Relaxed crystal structures

K2LuInSe4 (R-3m), relaxed in r2SCAN:
{"group": "R-3m", "cell": {"a": 4.096, "c": 45.599}, "sites": [["Lu", "3a", 0, 0, 0], ["In", "3b", 0, 0, 0.5], ["K", "6c", 0, 0, 0.2498], ["Se", "6c", 0, 0, 0.1337], ["Se", "6c", 0, 0, 0.3672]]}

KLuZrSe4 (P2/m), relaxed in r2SCAN:
{"group": "P2/m", "cell": {"a": 6.833, "b": 3.961, "c": 8.266, "beta": 106.45}, "sites": [["Lu", "1a", 0, 0, 0], ["Zr", "1e", 0.5, 0.5, 0], ["K", "1g", 0.5, 0, 0.5], ["Se", "2m", 0.7249, 0, 0.1931], ["Se", "2n", 0.2423, 0.5, 0.1958]]}

KLuHfSe4 (P2/m), relaxed in r2SCAN:
{"group": "P2/m", "cell": {"a": 6.816, "b": 3.939, "c": 8.271, "beta": 106.27}, "sites": [["Lu", "1a", 0, 0, 0], ["Hf", "1e", 0.5, 0.5, 0], ["K", "1g", 0.5, 0, 0.5], ["Se", "2m", 0.7222, 0, 0.1916], ["Se", "2n", 0.2443, 0.5, 0.1949]]}
